Relaxed crystal structures

BaYIO6 (P312), relaxed in r2SCAN:
{"group": "P312", "cell": {"a": 5.628, "c": 5.532}, "sites": [["Ba", "1a", 0, 0, 0], ["Y", "1d", "1/3", "2/3", 0.5], ["I", "1f", "2/3", "1/3", 0.5], ["O", "6l", 0.4016, 0.0488, 0.6952]]}

BaNb2O6 (R3m), relaxed in r2SCAN:
{"group": "R3m", "cell": {"a": 10.528, "c": 11.847}, "sites": [["Ba", "3a", 0, 0, 0], ["Ba", "3a", 0, 0, 0.3072], ["Ba", "3a", 0, 0, 0.6527], ["Nb", "18c", 0.0213, 0.3383, 0.4787], ["O", "9b", 0.0978, 0.9022, 0.4706], ["O", "9b", 0.1476, 0.8524, 0.1402], ["O", "9b", 0.1836, 0.8164, 0.8586], ["O", "9b", 0.237, 0.763, 0.5093], ["O", "18c", 0.007, 0.2928, 0.6615]]}

BaNbVO6 (Pc), relaxed in r2SCAN:
{"group": "Pc", "cell": {"a": 4.094, "b": 5.788, "c": 10.151, "beta": 90.85}, "sites": [["Ba", "2a", 0, 0.7419, 0], ["Nb", "2a", 0.4499, 0.7973, 0.3485], ["V", "2a", 0.5824, 0.7141, 0.645], ["O", "2a", 0.0009, 0.8254, 0.3432], ["O", "2a", 0.9788, 0.6962, 0.6447], ["O", "2a", 0.5038, 0.8603, 0.7944], ["O", "2a", 0.4964, 0.5982, 0.2023], ["O", "2a", 0.5053, 0.956, 0.5356], ["O", "2a", 0.498, 0.5514, 0.4723]]}

BaTaVO6 (Pc), relaxed in r2SCAN:
{"group": "Pc", "cell": {"a": 3.977, "b": 5.883, "c": 10.134, "beta": 90.33}, "sites": [["Ba", "2a", 0, 0.7429, 0], ["Ta", "2a", 0.4786, 0.7988, 0.3463], ["V", "2a", 0.5705, 0.7099, 0.6447], ["O", "2a", -0.0081, 0.8328, 0.3366], ["O", "2a", 0.9791, 0.6917, 0.6426], ["O", "2a", 0.4948, 0.8572, 0.7928], ["O", "2a", 0.4913, 0.5999, 0.198], ["O", "2a", 0.5002, 0.9499, 0.533], ["O", "2a", 0.495, 0.5533, 0.4669]]}

Ba2Nb3VO12 (P1), relaxed in r2SCAN:
{"group": "P1", "cell": {"a": 4.008, "b": 5.933, "c": 10.32, "alpha": 90.71, "beta": 90.54, "gamma": 89.99}, "sites": [["Ba", "1a", 0, 0.746, 0], ["Ba", "1a", 0.0005, 0.2553, 0.5178], ["V", "1a", 0.5766, 0.7127, 0.6564], ["Nb", "1a", 0.5434, 0.2931, 0.1591], ["Nb", "1a", 0.4553, 0.7968, 0.365], ["Nb", "1a", 0.4646, 0.2035, 0.8528], ["O", "1a", -0.0036, 0.8291, 0.3637], ["O", "1a", -0.0007, 0.1664, 0.8451], ["O", "1a", 0.9824, 0.6875, 0.6563], ["O", "1a", 0.0018, 0.3207, 0.1575], ["O", "1a", 0.5019, 0.8552, 0.8037], ["O", "1a", 0.5011, 0.1321, 0.3158], ["O", "1a", 0.4968, 0.6264, 0.2089], ["O", "1a", 0.4968, 0.3971, 0.7098], ["O", "1a", 0.5065, 0.9497, 0.5533], ["O", "1a", 0.5018, 0.0457, 0.0382], ["O", "1a", 0.4974, 0.5529, 0.4816], ["O", "1a", 0.4958, 0.4476, 0.9726]]}

BaNbVO6 (Pc), relaxed in r2SCAN:
{"group": "Pc", "cell": {"a": 4.135, "b": 10.338, "c": 5.699, "beta": 90.13}, "sites": [["Ba", "2a", 0, 0.7277, 0.75], ["Nb", "2a", 0.4453, 0.1075, 0.7869], ["V", "2a", 0.5653, 0.4, 0.7179], ["O", "2a", 0.0062, 0.1106, 0.803], ["O", "2a", 0.9594, 0.4067, 0.6972], ["O", "2a", 0.477, 0.5364, 0.8924], ["O", "2a", 0.5077, 0.9497, 0.6198], ["O", "2a", 0.5041, 0.2891, 0.9544], ["O", "2a", 0.4971, 0.2336, 0.5405]]}

Ba2Nb3SbO12 (P1), relaxed in r2SCAN:
{"group": "P1", "cell": {"a": 3.954, "b": 6.092, "c": 10.372, "alpha": 90.79, "beta": 90.28, "gamma": 89.98}, "sites": [["Ba", "1a", 0, 0.746, 0], ["Ba", "1a", -0.007, 0.2535, 0.5118], ["Sb", "1a", 0.5007, 0.6995, 0.6551], ["Nb", "1a", 0.5355, 0.3008, 0.1591], ["Nb", "1a", 0.4639, 0.8121, 0.3566], ["Nb", "1a", 0.4709, 0.1967, 0.8577], ["O", "1a", -0.0044, 0.8428, 0.3522], ["O", "1a", 0, 0.1678, 0.8507], ["O", "1a", 1, 0.6649, 0.6603], ["O", "1a", 0.0025, 0.3327, 0.1626], ["O", "1a", 0.503, 0.8615, 0.8177], ["O", "1a", 0.4992, 0.1373, 0.3146], ["O", "1a", 0.498, 0.6307, 0.2077], ["O", "1a", 0.5002, 0.3818, 0.7098], ["O", "1a", 0.4964, 0.9585, 0.546], ["O", "1a", 0.5027, 0.053, 0.0437], ["O", "1a", 0.4946, 0.5628, 0.4752], ["O", "1a", 0.4977, 0.4423, 0.9744]]}

BaNbSbO6 (Pc), relaxed in r2SCAN:
{"group": "Pc", "cell": {"a": 3.929, "b": 6.154, "c": 10.246, "beta": 90.16}, "sites": [["Ba", "2a", 0, 0.7415, 0], ["Nb", "2a", 0.4801, 0.819, 0.3499], ["Sb", "2a", 0.5052, 0.6951, 0.6507], ["O", "2a", 0.0043, 0.8461, 0.337], ["O", "2a", 0.0048, 0.6639, 0.6563], ["O", "2a", 0.5069, 0.8538, 0.8148], ["O", "2a", 0.5051, 0.6186, 0.2068], ["O", "2a", 0.5017, 0.9545, 0.5388], ["O", "2a", 0.5012, 0.5673, 0.4698]]}

BaTaNbO6 (Pc), relaxed in r2SCAN:
{"group": "Pc", "cell": {"a": 3.918, "b": 6.099, "c": 10.455, "beta": 90.11}, "sites": [["Ba", "2a", 0, 0.7504, 0], ["Nb", "2a", 0.4836, 0.7993, 0.3505], ["Ta", "2a", 0.5061, 0.7023, 0.6513], ["O", "2a", 0.0018, 0.8386, 0.3489], ["O", "2a", 0.0036, 0.6635, 0.6535], ["O", "2a", 0.5037, 0.8657, 0.8058], ["O", "2a", 0.5029, 0.6314, 0.1989], ["O", "2a", 0.5024, 0.9484, 0.5394], ["O", "2a", 0.5004, 0.5561, 0.4651]]}

BaTaNbO6 (Pc), relaxed in r2SCANh:
{"group": "Pc", "cell": {"a": 3.908, "b": 6.09, "c": 10.426, "beta": 90.11}, "sites": [["Ba", "2a", 0, 0.7504, 0], ["Nb", "2a", 0.4827, 0.7993, 0.3505], ["Ta", "2a", 0.5063, 0.7021, 0.6514], ["O", "2a", 0.0022, 0.8383, 0.3488], ["O", "2a", 0.0038, 0.6631, 0.6539], ["O", "2a", 0.5039, 0.8665, 0.8055], ["O", "2a", 0.5031, 0.6314, 0.1992], ["O", "2a", 0.5026, 0.9478, 0.5392], ["O", "2a", 0.5004, 0.5565, 0.4652]]}

BaTaNbO6 (P2), relaxed in r2SCAN:
{"group": "P2", "cell": {"a": 12.578, "b": 3.99, "c": 12.576, "beta": 90}, "sites": [["Ba", "1a", 0, 0.485, 0], ["Ba", "2e", 0.178, 0.4995, 0.6672], ["Ba", "2e", 0.3333, 0.5029, 0.1785], ["Ta", "1b", 0, 1.0086, 0.5], ["Nb", "1c", 0.5, 0.0213, 0], ["Ta", "2e", 0.0783, 0.9913, 0.2152], ["Ta", "2e", 0.7845, 0.9901, 0.0783], ["Nb", "2e", 0.5689, 0.0177, 0.2942], ["Nb", "2e", 0.7057, 0.0184, 0.5689], ["O", "2e", 0.3433, 0.9773, 0.0106], ["O", "2e", 0.9897, 0.9776, 0.3435], ["O", "2e", 0.8447, 0.9723, 0.4977], ["O", "2e", 0.5018, 0.9706, 0.8451], ["O", "2e", 0.1395, 0.9786, 0.0702], ["O", "2e", 0.9297, 0.9788, 0.1396], ["O", "2e", 0.6491, 0.9715, 0.4274], ["O", "2e", 0.573, 0.9715, 0.65], ["O", "2e", 0.2829, 0.9805, 0.7839], ["O", "2e", 0.2159, 0.9812, 0.2829], ["O", "1b", 0, 0.4809, 0.5], ["O", "1c", 0.5, 0.4814, 0], ["O", "2e", 0.0755, 0.4801, 0.2086], ["O", "2e", 0.7914, 0.4797, 0.0757], ["O", "2e", 0.5791, 0.4757, 0.291], ["O", "2e", 0.7089, 0.4763, 0.5793]]}

BaTaNbO6 (P-1), relaxed in r2SCAN:
{"group": "P-1", "cell": {"a": 3.919, "b": 6.098, "c": 10.454, "alpha": 89.82, "beta": 90.11, "gamma": 90.03}, "sites": [["Ba", "1a", 0, 0, 0], ["Ba", "1g", 0, 0.5, 0.5], ["Nb", "2i", 0.4804, 0.0477, 0.3492], ["Ta", "2i", 0.497, 0.4507, 0.8499], ["O", "2i", -0.0004, 0.0876, 0.3474], ["O", "2i", -0.0014, 0.4126, 0.8481], ["O", "2i", 0.4991, 0.1181, 0.8034], ["O", "2i", 0.5017, 0.384, 0.3037], ["O", "2i", 0.5019, 0.1958, 0.5375], ["O", "2i", 0.5002, 0.3036, 0.0368]]}
